Relaxed structures from a DFT study of these cases:
- the reaction Mo(CO)6 → Mo(CO)5* + CO on hydroxylated monoclinic ZrO2(-111), with 4.5 bridging OH per nm²
- the reaction Mo(CO)6 → MoC6O6* (in which its C bonds to the surface's O) on hydroxylated monoclinic ZrO2(-111), with 4.5 bridging OH per nm²
- Mo(CO)6 adsorbed on hydroxylated monoclinic ZrO2(-111), with 4.5 bridging OH per nm²

They can include metastable forms and reference structures, such as a clean host or a free molecule. Learned potentials proposed many of the starting structures, and made any amorphous part.

A slab (C6H12MoO84Zr36), relaxed in r2SCAN+rVV10 with the first 45 atoms held:
139
Lattice="11.9703 0 0 -4.9808 11.1149 0 0 0 32.5" pbc="T T F"
H 0.136 2.003 6.001
H 6.455 5.707 6.001
H 0.808 9.414 6
H 7.439 2.71 6.131
H 1.79 6.416 6.131
H -3.862 10.115 6.135
O -0.314 2.757 6.399
O 6.005 6.461 6.4
O 0.357 10.167 6.4
O 7.946 3.331 6.665
O 2.297 7.037 6.664
O -3.355 10.739 6.665
O 10.665 0.424 7.316
O 5.014 4.129 7.315
O -0.636 7.834 7.316
O 4.15 0.677 7.63
O 8.146 0.699 7.563
Zr 9.684 2.355 7.648
O -1.501 4.382 7.631
O 2.496 4.404 7.561
Zr 4.033 6.059 7.648
O -3.154 8.109 7.562
O 4.819 8.087 7.63
Zr -1.617 9.764 7.648
Zr 3.741 2.632 8.046
Zr -1.91 6.337 8.046
Zr 4.411 10.042 8.046
Zr 6.226 0.108 8.101
Zr 0.575 3.813 8.1
Zr 6.894 7.518 8.101
O 1.75 2.014 8.175
O 8.07 5.719 8.178
O 2.42 9.424 8.178
Zr 0.501 0.4 8.405
Zr 6.821 4.106 8.405
Zr 1.17 7.811 8.405
O 5.89 2.14 8.743
O 0.24 5.845 8.743
O 6.559 9.55 8.743
O -0.659 2.231 9.026
O 5.661 5.936 9.027
O 0.01 9.641 9.027
O 8.57 3.07 9.241
O 2.919 6.775 9.241
O -2.731 10.48 9.24
O 3.797 3.013 9.987
O -1.851 6.718 9.987
O 4.466 10.424 9.991
O 6.688 0.194 10.32
O 1.035 3.901 10.317
O 7.353 7.607 10.318
O 0.241 0.316 10.545
O 6.561 4.018 10.546
O 0.912 7.726 10.546
Zr 5.563 2.029 10.843
Zr -0.087 5.736 10.844
Zr 6.227 9.444 10.851
O 4.247 0.463 11.01
O -1.404 4.169 11.01
O 4.914 7.874 11.012
Zr -0.284 2.34 11.17
Zr 6.037 6.045 11.168
Zr 0.388 9.751 11.172
Zr 8.62 3.556 11.26
Zr 2.969 7.262 11.262
Zr -2.681 10.967 11.26
O 9.743 1.727 11.423
O 4.09 5.431 11.418
O -1.557 9.136 11.419
Zr 8.431 0.155 11.593
Zr 2.774 3.865 11.584
Zr -2.875 7.57 11.581
O 1.774 1.876 11.883
O 8.098 5.58 11.878
O 2.446 9.286 11.891
O 7.304 1.992 12.111
O 1.652 5.7 12.112
O -3.996 9.406 12.107
O 4.535 2.879 12.437
O -1.108 6.588 12.439
O 5.209 10.292 12.453
O -0.226 2.844 13.198
O 6.093 6.533 13.191
O 0.442 10.244 13.2
O 8.995 3.664 13.396
O 3.345 7.366 13.397
O -2.302 11.072 13.392
O 8.098 0.05 13.701
O 2.444 3.752 13.69
O -3.203 7.457 13.682
Zr 1.527 1.777 14.02
Zr 7.845 5.486 14.015
Zr 2.196 9.193 14.03
O 0.267 0.178 14.236
O 6.583 3.885 14.24
Zr 7.756 2.087 14.319
Zr 2.118 5.79 14.327
O 0.94 7.588 14.265
Zr -3.54 9.492 14.316
Zr 4.596 3.259 14.375
Zr -1.05 6.966 14.378
Zr 5.272 10.675 14.408
O 9.83 1.534 14.809
Zr -1.349 3.551 14.781
O 4.189 5.219 14.794
Zr 4.972 7.246 14.78
O -1.466 8.924 14.799
O 6.514 8.88 14.825
Zr -0.685 10.95 14.788
O 5.835 1.494 14.855
O 0.194 5.193 14.862
O 3.319 1.761 15.12
O -2.328 5.47 15.109
O 3.993 9.169 15.125
O 0.391 2.549 15.772
O 6.715 6.263 15.764
O 1.059 9.982 15.769
O 8.595 3.145 16.037
O 3 6.838 16.034
O -2.669 10.548 16.027
H 0.898 3.206 16.261
H 7.23 6.901 16.27
H 1.549 10.623 16.296
H 1.858 0.192 16.41
H 8.123 3.907 16.395
H 2.542 7.591 16.424
O 5.914 10.888 16.944
C 10.596 0.405 17.854
O -1.192 4.154 17.856
O 7.088 1.202 18.009
C 10.438 3.211 18.405
C 8.095 1.371 18.52
Mo 9.937 1.504 19.425
C -0.157 1.528 20.27
C 4.536 10.901 20.476
O 0.89 1.527 20.721
C 9.151 2.651 20.956
O 4.318 9.947 21.061
O 8.705 3.293 21.785

A slab (C6H12MoO84Zr36), relaxed in r2SCAN+rVV10 with the first 45 atoms held:
139
Lattice="11.9703 0 0 -4.9808 11.1149 0 0 0 32.5" pbc="T T F"
H 0.136 2.003 6.001
H 6.455 5.707 6.001
H 0.808 9.414 6
H 7.439 2.71 6.131
H 1.79 6.416 6.131
H -3.862 10.115 6.135
O -0.314 2.757 6.399
O 6.005 6.461 6.4
O 0.357 10.167 6.4
O 7.946 3.331 6.665
O 2.297 7.037 6.664
O -3.355 10.739 6.665
O 10.665 0.424 7.316
O 5.014 4.129 7.315
O -0.636 7.834 7.316
O 4.15 0.677 7.63
O 8.146 0.699 7.563
Zr 9.684 2.355 7.648
O -1.501 4.382 7.631
O 2.496 4.404 7.561
Zr 4.033 6.059 7.648
O -3.154 8.109 7.562
O 4.819 8.087 7.63
Zr -1.617 9.764 7.648
Zr 3.741 2.632 8.046
Zr -1.91 6.337 8.046
Zr 4.411 10.042 8.046
Zr 6.226 0.108 8.101
Zr 0.575 3.813 8.1
Zr 6.894 7.518 8.101
O 1.75 2.014 8.175
O 8.07 5.719 8.178
O 2.42 9.424 8.178
Zr 0.501 0.4 8.405
Zr 6.821 4.106 8.405
Zr 1.17 7.811 8.405
O 5.89 2.14 8.743
O 0.24 5.845 8.743
O 6.559 9.55 8.743
O -0.659 2.231 9.026
O 5.661 5.936 9.027
O 0.01 9.641 9.027
O 8.57 3.07 9.241
O 2.919 6.775 9.241
O -2.731 10.48 9.24
O 3.796 3.013 9.987
O -1.851 6.719 9.987
O 4.466 10.424 9.99
O 6.688 0.195 10.32
O 1.036 3.901 10.317
O 7.353 7.607 10.318
O 0.241 0.316 10.545
O 6.561 4.019 10.546
O 0.913 7.727 10.546
Zr 5.563 2.03 10.843
Zr -0.087 5.736 10.844
Zr 6.227 9.444 10.851
O 4.247 0.464 11.01
O -1.404 4.169 11.009
O 4.914 7.874 11.012
Zr -0.283 2.341 11.17
Zr 6.037 6.045 11.168
Zr 0.388 9.751 11.172
Zr 8.62 3.557 11.26
Zr 2.969 7.262 11.263
Zr -2.681 10.968 11.259
O 9.743 1.727 11.423
O 4.09 5.431 11.418
O -1.557 9.137 11.419
Zr 8.431 0.156 11.593
Zr 2.774 3.865 11.584
Zr -2.875 7.57 11.58
O 1.775 1.876 11.884
O 8.099 5.58 11.877
O 2.446 9.286 11.891
O 7.304 1.993 12.111
O 1.652 5.7 12.113
O -3.995 9.406 12.106
O 4.535 2.878 12.438
O -1.107 6.589 12.439
O 5.209 10.293 12.452
O -0.225 2.845 13.198
O 6.093 6.534 13.191
O 0.442 10.245 13.2
O 8.996 3.667 13.395
O 3.344 7.365 13.397
O -2.302 11.072 13.392
O 8.098 0.05 13.701
O 2.445 3.753 13.691
O -3.202 7.458 13.682
Zr 1.527 1.778 14.02
Zr 7.845 5.487 14.014
Zr 2.196 9.193 14.03
O 0.267 0.178 14.237
O 6.583 3.887 14.238
Zr 7.757 2.088 14.319
Zr 2.118 5.791 14.329
O 0.94 7.589 14.268
Zr -3.54 9.493 14.316
Zr 4.597 3.26 14.375
Zr -1.049 6.967 14.378
Zr 5.272 10.676 14.407
O 9.83 1.536 14.804
Zr -1.349 3.552 14.781
O 4.189 5.22 14.795
Zr 4.972 7.247 14.781
O -1.466 8.925 14.799
O 6.515 8.881 14.825
Zr -0.685 10.95 14.788
O 5.838 1.496 14.859
O 0.194 5.193 14.861
O 3.32 1.761 15.119
O -2.328 5.471 15.109
O 3.994 9.168 15.121
O 0.391 2.548 15.771
O 6.716 6.263 15.764
O 1.06 9.984 15.77
O 8.597 3.145 16.036
O 3.002 6.84 16.036
O -2.668 10.549 16.027
H 0.897 3.201 16.267
H 7.232 6.898 16.272
H 1.549 10.633 16.288
H 1.86 0.195 16.41
H 8.123 3.904 16.397
H 2.548 7.592 16.432
O 5.874 10.884 16.928
C 10.578 0.412 17.838
O -1.18 4.157 17.844
O 7.072 1.28 18.089
C 10.458 3.216 18.404
C 8.097 1.418 18.573
Mo 9.968 1.508 19.427
C -0.104 1.5 20.217
C 4.577 10.892 20.462
O 0.958 1.481 20.633
C 9.239 2.639 20.998
O 4.367 9.927 21.033
O 8.821 3.263 21.856

A slab (C6H12MoO84Zr36), relaxed in r2SCAN+rVV10 with the first 45 atoms held:
139
Lattice="11.9703 0 0 -4.9808 11.1149 0 0 0 32.5" pbc="T T F"
H 0.136 2.003 6.001
H 6.455 5.707 6.001
H 0.808 9.414 6
H 7.439 2.71 6.131
H 1.79 6.416 6.131
H -3.862 10.115 6.135
O -0.314 2.757 6.399
O 6.005 6.461 6.4
O 0.357 10.167 6.4
O 7.946 3.331 6.665
O 2.297 7.037 6.664
O -3.355 10.739 6.665
O 10.665 0.424 7.316
O 5.014 4.129 7.315
O -0.636 7.834 7.316
O 4.15 0.677 7.63
O 8.146 0.699 7.563
Zr 9.684 2.355 7.648
O -1.501 4.382 7.631
O 2.496 4.404 7.561
Zr 4.033 6.059 7.648
O -3.154 8.109 7.562
O 4.819 8.087 7.63
Zr -1.617 9.764 7.648
Zr 3.741 2.632 8.046
Zr -1.91 6.337 8.046
Zr 4.411 10.042 8.046
Zr 6.226 0.108 8.101
Zr 0.575 3.813 8.1
Zr 6.894 7.518 8.101
O 1.75 2.014 8.175
O 8.07 5.719 8.178
O 2.42 9.424 8.178
Zr 0.501 0.4 8.405
Zr 6.821 4.106 8.405
Zr 1.17 7.811 8.405
O 5.89 2.14 8.743
O 0.24 5.845 8.743
O 6.559 9.55 8.743
O -0.659 2.231 9.026
O 5.661 5.936 9.027
O 0.01 9.641 9.027
O 8.57 3.07 9.241
O 2.919 6.775 9.241
O -2.731 10.48 9.24
O 3.79 3.016 9.983
O -1.859 6.714 9.987
O 4.469 10.427 9.983
O 6.681 0.179 10.326
O 1.038 3.897 10.319
O 7.346 7.597 10.304
O 6.564 4.025 10.536
O 0.254 0.329 10.554
O 0.911 7.721 10.553
Zr 5.555 2.03 10.839
Zr 6.228 9.439 10.834
Zr -0.081 5.733 10.85
O 4.252 0.452 11.034
O -1.407 4.175 11.013
O 4.91 7.877 11.036
Zr 6.04 6.04 11.141
Zr -0.274 2.351 11.171
Zr 0.383 9.741 11.196
Zr 8.62 3.562 11.255
Zr 2.957 7.242 11.29
Zr -2.678 10.968 11.273
O 9.745 1.731 11.43
O 4.097 5.436 11.407
O -1.568 9.131 11.409
Zr 8.418 0.162 11.57
Zr 2.796 3.877 11.606
Zr -2.882 7.566 11.572
O 1.794 1.898 11.926
O 8.083 5.583 11.895
O 2.45 9.261 11.915
O 7.304 2.008 12.095
O 1.63 5.685 12.13
O -4.01 9.393 12.089
O 4.551 2.883 12.401
O -1.119 6.612 12.44
O 5.203 10.294 12.421
O -0.211 2.874 13.185
O 6.075 6.523 13.18
O 0.42 10.155 13.247
O 8.966 3.679 13.398
O -2.311 11.012 13.397
O 3.341 7.282 13.458
O 8.093 0.07 13.659
O 2.642 3.876 13.747
O -3.233 7.459 13.689
Zr 1.487 1.783 14.039
Zr 7.818 5.479 14.04
Zr 2.176 9.167 14.056
O 0.261 0.207 14.213
Zr 7.779 2.083 14.305
O 6.558 3.874 14.278
Zr -3.517 9.506 14.303
Zr 5.248 10.747 14.336
Zr 4.662 3.057 14.403
Zr -1.108 6.96 14.382
O 0.929 7.539 14.387
Zr 1.993 5.741 14.485
O 9.837 1.557 14.745
Zr 5.091 7.482 14.685
O 5.846 1.418 14.766
Zr -1.372 3.56 14.796
O 0.072 5.182 14.76
O -1.492 8.907 14.843
O 6.495 8.969 14.782
Zr -0.702 10.877 14.9
O 3.297 1.665 15.054
O -2.383 5.479 15.135
O 3.993 9.266 15.082
O 0.367 2.603 15.725
O 6.524 6.261 15.724
O 1.093 9.934 15.735
O 3.448 6.718 15.839
O 8.639 3.109 16.024
O -2.764 10.509 16.029
O 4.311 4.197 16.095
H 0.912 3.245 16.223
H 6.2 5.559 16.303
O 2.163 4.538 16.416
H 1.761 0.126 16.46
H 8.193 3.787 16.544
H 1.48 10.257 16.551
H 3.487 6.397 16.743
C 3.256 4.043 16.876
O 4.554 0.475 17.296
C 4.193 1.412 17.893
O 6.545 4.144 18.39
C 5.489 3.755 18.637
O 0.63 1.858 18.812
C 1.683 2.31 18.837
Mo 3.594 3.053 18.843
C 2.937 4.86 19.618
O 2.57 5.885 19.964
C 3.958 2.251 20.679
O 4.171 1.8 21.711

A slab (C6H12MoO84Zr36), relaxed in r2SCAN+rVV10 with the first 45 atoms held:
139
Lattice="11.9703 0 0 -4.9808 11.1149 0 0 0 32.5" pbc="T T F"
H 0.136 2.003 6.001
H 6.455 5.707 6.001
H 0.808 9.414 6
H 7.439 2.71 6.131
H 1.79 6.416 6.131
H -3.862 10.115 6.135
O -0.314 2.757 6.399
O 6.005 6.461 6.4
O 0.357 10.167 6.4
O 7.946 3.331 6.665
O 2.297 7.037 6.664
O -3.355 10.739 6.665
O 10.665 0.424 7.316
O 5.014 4.129 7.315
O -0.636 7.834 7.316
O 4.15 0.677 7.63
O 8.146 0.699 7.563
Zr 9.684 2.355 7.648
O -1.501 4.382 7.631
O 2.496 4.404 7.561
Zr 4.033 6.059 7.648
O -3.154 8.109 7.562
O 4.819 8.087 7.63
Zr -1.617 9.764 7.648
Zr 3.741 2.632 8.046
Zr -1.91 6.337 8.046
Zr 4.411 10.042 8.046
Zr 6.226 0.108 8.101
Zr 0.575 3.813 8.1
Zr 6.894 7.518 8.101
O 1.75 2.014 8.175
O 8.07 5.719 8.178
O 2.42 9.424 8.178
Zr 0.501 0.4 8.405
Zr 6.821 4.106 8.405
Zr 1.17 7.811 8.405
O 5.89 2.14 8.743
O 0.24 5.845 8.743
O 6.559 9.55 8.743
O -0.659 2.231 9.026
O 5.661 5.936 9.027
O 0.01 9.641 9.027
O 8.57 3.07 9.241
O 2.919 6.775 9.241
O -2.731 10.48 9.24
O 3.798 3.013 9.988
O -1.852 6.72 9.988
O 4.466 10.423 9.992
O 6.689 0.195 10.321
O 1.036 3.901 10.316
O 7.353 7.609 10.318
O 0.241 0.315 10.546
O 6.561 4.018 10.546
O 0.911 7.726 10.546
Zr 5.563 2.029 10.844
Zr -0.089 5.736 10.845
Zr 6.226 9.444 10.852
O 4.247 0.464 11.008
O -1.405 4.17 11.006
O 4.914 7.874 11.011
Zr -0.284 2.341 11.167
Zr 6.037 6.047 11.167
Zr 0.388 9.751 11.17
Zr 8.619 3.558 11.26
Zr 2.968 7.261 11.263
Zr -2.68 10.967 11.259
O 9.743 1.727 11.419
O 4.092 5.43 11.419
O -1.558 9.136 11.42
Zr 8.432 0.155 11.596
Zr 2.775 3.865 11.584
Zr -2.875 7.569 11.582
O 1.778 1.875 11.879
O 8.095 5.584 11.877
O 2.446 9.284 11.888
O 7.305 1.993 12.114
O 1.65 5.699 12.112
O -3.997 9.405 12.113
O 4.539 2.878 12.44
O -1.109 6.586 12.444
O 5.209 10.288 12.457
O -0.216 2.851 13.188
O 6.094 6.542 13.192
O 0.441 10.244 13.196
O 8.991 3.675 13.388
O 3.341 7.36 13.395
O -2.303 11.074 13.392
O 8.088 0.044 13.704
O 2.446 3.755 13.689
O -3.202 7.458 13.687
Zr 1.525 1.783 14.013
Zr 7.845 5.486 14.019
Zr 2.198 9.187 14.026
O 0.268 0.179 14.246
Zr 7.764 2.089 14.317
O 6.587 3.882 14.252
Zr 2.115 5.79 14.329
O 0.935 7.589 14.264
Zr -3.538 9.493 14.315
Zr 4.599 3.26 14.379
Zr -1.054 6.969 14.384
Zr 5.269 10.679 14.411
O 9.837 1.541 14.735
Zr -1.352 3.548 14.776
O 4.189 5.219 14.796
Zr 4.973 7.241 14.784
O -1.469 8.931 14.809
Zr -0.68 10.953 14.782
O 5.84 1.492 14.869
O 0.193 5.198 14.873
O 6.526 8.892 14.872
O 3.319 1.763 15.114
O -2.328 5.466 15.112
O 3.996 9.159 15.112
O 0.387 2.553 15.768
O 6.708 6.255 15.761
O 1.061 9.977 15.768
O 8.66 3.13 16.029
O 2.999 6.84 16.035
O -2.667 10.574 16.031
H 1.882 0.26 16.35
H 0.899 3.196 16.272
H 7.253 6.871 16.263
H 1.57 10.627 16.264
H 8.209 3.881 16.433
H 2.545 7.593 16.429
O 5.687 10.923 16.949
O -3.096 7.819 17.447
C 6.327 10.561 17.83
C -3.587 8.584 18.142
O 2.635 1.025 18.835
C 1.859 0.214 19.035
Mo 7.422 9.887 19.399
C 5.981 8.46 19.738
O 5.173 7.673 19.909
C 11.412 0.08 20.644
C -3.44 9.179 20.995
O 10.858 0.809 21.322
O -2.826 8.789 21.872

A slab (C6H12MoO84Zr36), relaxed in r2SCAN+rVV10 with the first 45 atoms held:
139
Lattice="11.9703 0 0 -4.9808 11.1149 0 0 0 32.5" pbc="T T F"
H 0.136 2.003 6.001
H 6.455 5.707 6.001
H 0.808 9.414 6
H 7.439 2.71 6.131
H 1.79 6.416 6.131
H -3.862 10.115 6.135
O -0.314 2.757 6.399
O 6.005 6.461 6.4
O 0.357 10.167 6.4
O 7.946 3.331 6.665
O 2.297 7.037 6.664
O -3.355 10.739 6.665
O 10.665 0.424 7.316
O 5.014 4.129 7.315
O -0.636 7.834 7.316
O 4.15 0.677 7.63
O 8.146 0.699 7.563
Zr 9.684 2.355 7.648
O -1.501 4.382 7.631
O 2.496 4.404 7.561
Zr 4.033 6.059 7.648
O -3.154 8.109 7.562
O 4.819 8.087 7.63
Zr -1.617 9.764 7.648
Zr 3.741 2.632 8.046
Zr -1.91 6.337 8.046
Zr 4.411 10.042 8.046
Zr 6.226 0.108 8.101
Zr 0.575 3.813 8.1
Zr 6.894 7.518 8.101
O 1.75 2.014 8.175
O 8.07 5.719 8.178
O 2.42 9.424 8.178
Zr 0.501 0.4 8.405
Zr 6.821 4.106 8.405
Zr 1.17 7.811 8.405
O 5.89 2.14 8.743
O 0.24 5.845 8.743
O 6.559 9.55 8.743
O -0.659 2.231 9.026
O 5.661 5.936 9.027
O 0.01 9.641 9.027
O 8.57 3.07 9.241
O 2.919 6.775 9.241
O -2.731 10.48 9.24
O 3.797 3.015 9.987
O -1.853 6.718 9.987
O 4.467 10.424 9.989
O 6.686 0.195 10.317
O 1.034 3.9 10.317
O 7.355 7.606 10.318
O 0.241 0.316 10.545
O 6.561 4.019 10.546
O 0.912 7.726 10.546
Zr 5.562 2.03 10.844
Zr -0.088 5.735 10.843
Zr 6.231 9.442 10.846
O 4.245 0.464 11.007
O -1.404 4.168 11.014
O 4.916 7.874 11.01
Zr -0.284 2.341 11.172
Zr 6.036 6.045 11.17
Zr 0.387 9.751 11.17
Zr 8.619 3.554 11.265
Zr 2.969 7.263 11.262
Zr -2.681 10.969 11.261
O 9.743 1.724 11.422
O 4.093 5.431 11.421
O -1.559 9.137 11.419
Zr 8.425 0.159 11.587
Zr 2.774 3.864 11.583
Zr -2.876 7.571 11.584
O 1.773 1.878 11.884
O 8.098 5.577 11.884
O 2.449 9.287 11.886
O 7.301 1.992 12.112
O 1.653 5.7 12.109
O -3.999 9.407 12.112
O 4.534 2.877 12.437
O -1.112 6.587 12.436
O 5.213 10.295 12.445
O -0.232 2.833 13.205
O 6.095 6.546 13.195
O 0.449 10.252 13.192
O 9.002 3.651 13.402
O 3.35 7.367 13.395
O -2.305 11.073 13.392
O 8.107 0.056 13.694
O 2.447 3.755 13.689
O -3.21 7.458 13.686
Zr 1.53 1.778 14.025
Zr 7.849 5.483 14.018
Zr 2.196 9.192 14.026
O 6.584 3.885 14.233
O 0.942 7.585 14.245
O 0.27 0.178 14.265
Zr 7.759 2.084 14.335
Zr 2.118 5.791 14.325
Zr -3.531 9.494 14.324
Zr 4.598 3.262 14.373
Zr -1.046 6.964 14.372
Zr 5.271 10.676 14.385
Zr -1.345 3.548 14.797
O 4.19 5.222 14.799
Zr 4.972 7.247 14.786
O -1.458 8.922 14.774
Zr -0.678 10.952 14.786
O 5.838 1.498 14.861
O 9.838 1.52 14.857
O 0.198 5.194 14.858
O 6.515 8.906 14.877
O 3.325 1.765 15.118
O -2.324 5.47 15.104
O 3.997 9.174 15.117
O 0.41 2.556 15.768
O 6.718 6.263 15.764
O 1.05 9.962 15.752
O 8.589 3.17 16.034
O 2.998 6.848 16.03
O -2.623 10.541 16.019
H 0.915 3.21 16.264
H 7.229 6.902 16.273
H 1.571 10.561 16.298
H 1.901 0.161 16.442
H 8.122 3.936 16.387
H 2.542 7.599 16.426
O 8.016 0.492 17.32
O -1.123 4.186 17.718
C 8.716 0.977 18.084
O 0.379 0.044 18.264
C -1.469 3.304 18.361
C 11.497 0.646 18.726
Mo 9.95 1.722 19.535
C 8.379 2.823 20.28
C 9.435 0.121 20.72
O 7.501 3.437 20.673
C -0.789 2.406 21.037
O 4.175 10.345 21.376
O -0.108 2.772 21.875

A slab (C6H12MoO84Zr36), relaxed in r2SCAN+rVV10 with the first 45 atoms held:
139
Lattice="11.9703 0 0 -4.9808 11.1149 0 0 0 32.5" pbc="T T F"
H 0.136 2.003 6.001
H 6.455 5.707 6.001
H 0.808 9.414 6
H 7.439 2.71 6.131
H 1.79 6.416 6.131
H -3.862 10.115 6.135
O -0.314 2.757 6.399
O 6.005 6.461 6.4
O 0.357 10.167 6.4
O 7.946 3.331 6.665
O 2.297 7.037 6.664
O -3.355 10.739 6.665
O 10.665 0.424 7.316
O 5.014 4.129 7.315
O -0.636 7.834 7.316
O 4.15 0.677 7.63
O 8.146 0.699 7.563
Zr 9.684 2.355 7.648
O -1.501 4.382 7.631
O 2.496 4.404 7.561
Zr 4.033 6.059 7.648
O -3.154 8.109 7.562
O 4.819 8.087 7.63
Zr -1.617 9.764 7.648
Zr 3.741 2.632 8.046
Zr -1.91 6.337 8.046
Zr 4.411 10.042 8.046
Zr 6.226 0.108 8.101
Zr 0.575 3.813 8.1
Zr 6.894 7.518 8.101
O 1.75 2.014 8.175
O 8.07 5.719 8.178
O 2.42 9.424 8.178
Zr 0.501 0.4 8.405
Zr 6.821 4.106 8.405
Zr 1.17 7.811 8.405
O 5.89 2.14 8.743
O 0.24 5.845 8.743
O 6.559 9.55 8.743
O -0.659 2.231 9.026
O 5.661 5.936 9.027
O 0.01 9.641 9.027
O 8.57 3.07 9.241
O 2.919 6.775 9.241
O -2.731 10.48 9.24
O 3.798 3.014 9.988
O -1.853 6.72 9.986
O 4.466 10.423 9.989
O 6.686 0.196 10.318
O 1.035 3.9 10.316
O 7.353 7.607 10.318
O 0.242 0.316 10.545
O 6.56 4.019 10.547
O 0.912 7.726 10.546
Zr 5.563 2.031 10.846
Zr -0.088 5.735 10.841
Zr 6.231 9.441 10.843
O 4.246 0.465 11.009
O -1.405 4.168 11.01
O 4.916 7.873 11.013
Zr -0.284 2.341 11.169
Zr 6.035 6.047 11.176
Zr 0.387 9.75 11.17
Zr 8.618 3.554 11.263
Zr 2.97 7.262 11.265
Zr -2.681 10.969 11.26
O 9.742 1.724 11.419
O 4.092 5.431 11.423
O -1.559 9.137 11.42
Zr 8.423 0.16 11.587
Zr 2.775 3.864 11.584
Zr -2.877 7.571 11.581
O 1.777 1.877 11.884
O 8.095 5.58 11.88
O 2.449 9.284 11.886
O 7.302 1.992 12.117
O 1.653 5.7 12.108
O -4 9.408 12.111
O 4.539 2.882 12.441
O -1.115 6.583 12.433
O 5.209 10.293 12.439
O -0.226 2.834 13.195
O 6.087 6.537 13.208
O 0.446 10.251 13.19
O 8.998 3.655 13.395
O 3.358 7.366 13.406
O -2.307 11.073 13.393
O 8.099 0.051 13.694
O 2.45 3.757 13.689
O -3.207 7.46 13.682
Zr 1.527 1.783 14.023
Zr 7.852 5.483 14.016
Zr 2.198 9.19 14.024
O 0.937 7.589 14.23
O 0.27 0.18 14.262
Zr 7.768 2.083 14.343
O 6.593 3.875 14.257
Zr 2.114 5.79 14.324
Zr -3.535 9.495 14.324
Zr 4.603 3.261 14.38
Zr -1.049 6.97 14.368
Zr 5.271 10.671 14.375
O 9.842 1.513 14.817
Zr -1.346 3.55 14.785
O 4.188 5.22 14.825
Zr 4.972 7.239 14.818
O -1.464 8.924 14.785
Zr -0.681 10.951 14.782
O 5.838 1.49 14.861
O 0.193 5.203 14.865
O 6.515 8.907 14.876
O 3.322 1.766 15.119
O -2.32 5.476 15.108
O 3.992 9.179 15.13
O 6.741 6.239 15.745
O 0.391 2.574 15.759
O 1.042 9.956 15.755
O 8.678 3.176 16.031
O 2.953 6.844 16.032
O -2.64 10.545 16.029
H 1.552 10.609 16.247
H 0.909 3.182 16.297
H 7.231 6.843 16.312
H 1.901 0.188 16.431
H 8.234 3.946 16.404
H 2.482 7.595 16.411
O 7.921 0.586 17.185
O 5.332 7.935 17.596
C 8.675 0.193 17.951
O 0.592 0.809 18.227
C 5.202 8.88 18.228
C 11.6 0.319 18.593
Mo 4.935 10.545 19.38
C 3.3 9.658 20.251
C 9.603 1.125 20.512
O 2.394 9.163 20.736
C 6.118 9.732 20.859
O 9.423 2.067 21.128
O 6.765 9.278 21.681
